Relaxed structures from a DFT study of the C54 TiSi2(001) / 6.8 C atoms per nm² / C54 TiSi2(001) junction

They can include metastable forms and reference structures, such as a clean host or a free molecule. Learned potentials proposed many of the starting structures, and made any amorphous part.

One of the parted halves (C3Si30Ti15), relaxed in r2SCAN with the first 18 atoms held:
48
Lattice="8.2279 0 0 -4.1139 7.1682 0 0 0 35" pbc="T T F"
Ti 2.057 1.195 6.5
Si 4.834 1.195 6.5
Si 7.508 1.195 6.5
Ti -2.057 3.584 6.5
Si 0.72 3.584 6.5
Si 3.394 3.584 6.5
Si -3.394 5.973 6.5
Si -0.72 5.973 6.5
Ti 2.057 5.973 6.5
Ti 0 0 8.63
Si 2.777 0 8.63
Si 5.451 0 8.63
Si -1.337 2.389 8.63
Si 1.337 2.389 8.63
Ti 4.114 2.389 8.63
Ti 0 4.779 8.63
Si 2.777 4.779 8.63
Si 5.451 4.779 8.63
Ti 6.171 1.195 10.749
Ti 2.058 3.584 10.748
Ti -2.057 5.974 10.749
Si 0.716 1.207 10.793
Si 3.4 1.182 10.792
Si -0.713 3.572 10.792
Si 4.83 3.596 10.793
Si 0.716 5.986 10.793
Si 3.4 5.961 10.792
Si 6.883 0.011 12.871
Si 2.769 2.401 12.87
Si 5.462 2.38 12.871
Si -1.345 4.79 12.871
Si 1.348 4.77 12.871
Si -2.767 7.159 12.871
Ti 4.117 0.001 12.989
Ti 0.003 2.39 12.989
Ti 4.117 4.779 12.989
Ti 2.062 1.195 14.989
Ti -2.052 3.584 14.99
Ti 2.062 5.973 14.99
Si 7.391 0.942 15.079
Si 4.955 1.45 15.08
Si 3.276 3.332 15.079
Si 0.841 3.84 15.079
Si -0.836 5.721 15.079
Si -3.273 6.228 15.08
C 4.119 0 15.506
C 0.006 2.389 15.507
C 4.12 4.778 15.506

One of the parted halves (CSi30Ti15), relaxed in r2SCAN with the first 18 atoms held:
46
Lattice="8.2279 0 0 -4.1139 7.1682 0 0 0 35" pbc="T T F"
Si 1.035 0.815 24.101
Ti 3.812 0.815 24.101
Si 6.589 0.815 24.101
Ti -0.302 3.204 24.101
Si 2.475 3.204 24.101
Si 5.149 3.204 24.101
Si -1.639 5.594 24.101
Si 1.035 5.594 24.101
Ti 3.812 5.594 24.101
Si 0.418 2.01 26.232
Si 3.092 2.01 26.232
Ti 5.869 2.01 26.232
Si -1.022 4.399 26.232
Ti 1.755 4.399 26.232
Si 4.532 4.399 26.232
Ti -2.359 6.788 26.232
Si 0.418 6.788 26.232
Si 3.092 6.788 26.232
C -0.387 5.648 17.279
Si 3.14 2.169 17.628
Si -0.99 4.02 17.625
Si 4.433 4.318 17.644
Si 0.749 6.966 17.61
Si 0.569 2.007 17.669
Ti 5.818 2.038 17.74
Ti 1.661 4.46 17.748
Ti -2.25 6.734 17.694
Si 3.198 6.668 17.679
Ti -0.304 5.602 19.725
Ti -0.29 0.815 19.802
Si 2.491 0.849 19.781
Si 1.019 3.194 19.827
Si -3.086 5.561 19.776
Si 2.475 5.616 19.835
Si 5.143 0.816 19.856
Si -1.661 3.201 19.858
Ti 3.806 3.214 19.877
Si 0.411 4.427 21.935
Si -3.666 6.778 21.937
Si -1.039 6.777 21.923
Si -1.017 2.003 21.958
Ti 1.761 2.006 21.958
Si 4.535 2.005 21.983
Ti -2.372 4.402 21.968
Si 3.064 4.414 21.977
Ti 1.757 6.791 21.973
